Relaxed surfaces of AgAuTe4 (P2/c)

Miller indices refer to the conventional cell with roughly a = 8.9 Å, b = 4.5 Å, c = 10.2 Å, beta = 124.4°. A slab's termination, or an adsorbate's site, needn't be the most stable one. Unless it was free, the lattice is the bulk crystal's, which may come from another functional.

A (010) slab (4 Ag, 4 Au and 16 Te atoms), relaxed in r2SCAN:
24
Lattice="9.0068 0 0 3.2945 8.5123 0 0 0 23.8706" pbc="T T F"
Te 2.529 0.356 7.903
Te 3.621 3.9 7.903
Ag 4.723 6.384 8.058
Te 9.659 1.731 9.462
Te 5.499 2.525 9.462
Au 4.507 0.068 9.723
Au 1.644 4.188 9.723
Te 7 6.016 9.82
Te 11.452 6.753 9.82
Te 8.695 4.587 11.55
Te 9.757 8.182 11.55
Ag 4.723 6.384 11.702
Ag 7.579 2.128 12.169
Te 2.544 0.33 12.32
Te 3.606 3.926 12.32
Te 0.849 1.759 14.051
Te 5.302 2.497 14.051
Au 10.658 4.324 14.148
Au 7.794 8.444 14.148
Te 6.802 5.988 14.409
Te 2.643 6.781 14.409
Ag 7.579 2.128 15.813
Te 8.68 4.612 15.967
Te 9.772 8.156 15.967

A (010) slab with OH added as an adsorbate (4 Ag, 4 Au, 1 H, 1 O and 16 Te atoms), relaxed in r2SCAN with the first 12 atoms held:
26
Lattice="9.0068 0 0 3.2945 8.5123 0 0 0 23.8706" pbc="T T F"
Te 2.529 0.356 6.653
Te 3.621 3.9 6.653
Ag 4.723 6.384 6.808
Te 9.659 1.731 8.212
Te 5.499 2.525 8.212
Au 4.507 0.068 8.473
Au 1.644 4.188 8.473
Te 7 6.016 8.57
Te 11.452 6.753 8.57
Te 8.695 4.587 10.3
Te 9.757 8.182 10.3
Ag 4.723 6.384 10.452
Ag 7.544 2.147 10.928
Te 2.534 0.334 11.086
Te 3.573 3.952 11.09
Te 0.788 1.689 12.825
Te 5.282 2.565 12.809
Au 10.552 4.315 12.87
Au 7.777 8.489 12.936
Te 6.807 5.992 13.126
Te 11.455 6.877 13.072
H 4.477 6.454 14.401
O 3.533 6.357 14.634
Ag 7.523 2.196 14.652
Te 8.633 4.636 14.781
Te 9.698 8.264 14.832

A (010) slab with OH added as an adsorbate (4 Ag, 4 Au, 1 H, 1 O and 16 Te atoms), relaxed in r2SCAN with the first 12 atoms held:
26
Lattice="9.0068 0 0 3.2945 8.5123 0 0 0 23.8706" pbc="T T F"
Te 2.529 0.356 6.653
Te 3.621 3.9 6.653
Ag 4.723 6.384 6.808
Te 9.659 1.731 8.212
Te 5.499 2.525 8.212
Au 4.507 0.068 8.473
Au 1.644 4.188 8.473
Te 7 6.016 8.57
Te 11.452 6.753 8.57
Te 8.695 4.587 10.3
Te 9.757 8.182 10.3
Ag 4.723 6.384 10.452
Ag 7.909 1.955 10.679
Te 2.552 0.283 11.104
Te 3.563 3.969 11.058
Te 5.37 2.474 12.699
Te 0.867 1.702 12.832
Au 10.654 4.287 12.944
Au 7.795 8.36 12.94
Te 6.791 5.845 13.198
Te 2.625 6.755 13.221
O 4.406 2.887 14.398
Ag 7.583 2.049 14.608
H 4.567 3.825 14.588
Te 8.686 4.523 14.776
Te 9.747 8.123 14.797

A (010) slab with O2H added as an adsorbate (4 Ag, 4 Au, 1 H, 2 O and 16 Te atoms), relaxed in r2SCAN with the first 12 atoms held:
27
Lattice="9.0068 0 0 3.2945 8.5123 0 0 0 23.8706" pbc="T T F"
Te 2.529 0.356 6.653
Te 3.621 3.9 6.653
Ag 4.723 6.384 6.808
Te 9.659 1.731 8.212
Te 5.499 2.525 8.212
Au 4.507 0.068 8.473
Au 1.644 4.188 8.473
Te 7 6.016 8.57
Te 11.452 6.753 8.57
Te 8.695 4.587 10.3
Te 9.757 8.182 10.3
Ag 4.723 6.384 10.452
Ag 7.597 2.117 10.953
Te 2.562 0.313 11.06
Te 3.623 3.917 11.077
Te 0.872 1.695 12.802
Te 5.33 2.535 12.837
Au 7.889 8.431 12.826
Au 1.68 4.271 12.929
Te 7.037 5.854 13.015
Te 2.65 6.757 13.159
Ag 7.62 2.04 14.623
O 6.078 6.657 14.632
Te 8.757 4.483 14.808
Te 9.789 8.112 14.758
H 4.414 5.838 14.939
O 5.303 5.66 15.313
